Relaxed crystal structures

Zr3Os3BeSi2 (P-62m), relaxed in r2SCAN:
{"group": "P-62m", "cell": {"a": 6.771, "c": 3.448}, "sites": [["Zr", "3f", 0.3981, 0, 0], ["Os", "3g", 0.7562, 0, 0.5], ["Be", "1a", 0, 0, 0], ["Si", "2d", "1/3", "2/3", 0.5]]}

ZrRuSi (P-62m), relaxed in PBE:
{"group": "P-62m", "cell": {"a": 6.698, "c": 3.716}, "sites": [["Zr", "3f", 0.4147, 0, 0], ["Ru", "3g", 0.7555, 0, 0.5], ["Si", "1a", 0, 0, 0], ["Si", "2d", "1/3", "2/3", 0.5]]}

ZrOsBe (P-62m), relaxed in r2SCAN:
{"group": "P-62m", "cell": {"a": 6.761, "c": 3.292}, "sites": [["Zr", "3f", 0.391, 0, 0], ["Os", "3g", 0.7434, 0, 0.5], ["Be", "1a", 0, 0, 0], ["Be", "2d", "1/3", "2/3", 0.5]]}

ZrIrBe (P-62m), relaxed in r2SCAN:
{"group": "P-62m", "cell": {"a": 6.677, "c": 3.362}, "sites": [["Zr", "3f", 0.4102, 0, 0], ["Ir", "3g", 0.7508, 0, 0.5], ["Be", "1a", 0, 0, 0], ["Be", "2d", "1/3", "2/3", 0.5]]}

ZrOsBe (P-62m), relaxed in r2SCAN:
{"group": "P-62m", "cell": {"a": 6.978, "c": 3.279}, "sites": [["Zr", "3f", 0.3862, 0, 0], ["Be", "3g", 0.7311, 0, 0.5], ["Os", "1a", 0, 0, 0], ["Os", "2d", "1/3", "2/3", 0.5]]}

ZrIrBe (P-62m), relaxed in r2SCAN:
{"group": "P-62m", "cell": {"a": 6.74, "c": 3.558}, "sites": [["Zr", "3f", 0.4066, 0, 0], ["Be", "3g", 0.7557, 0, 0.5], ["Ir", "1a", 0, 0, 0], ["Ir", "2d", "1/3", "2/3", 0.5]]}

Zr3Os5Be (P-62m), relaxed in r2SCAN:
{"group": "P-62m", "cell": {"a": 6.846, "c": 3.558}, "sites": [["Zr", "3f", 0.3915, 0, 0], ["Os", "3g", 0.7584, 0, 0.5], ["Be", "1a", 0, 0, 0], ["Os", "2d", "1/3", "2/3", 0.5]]}
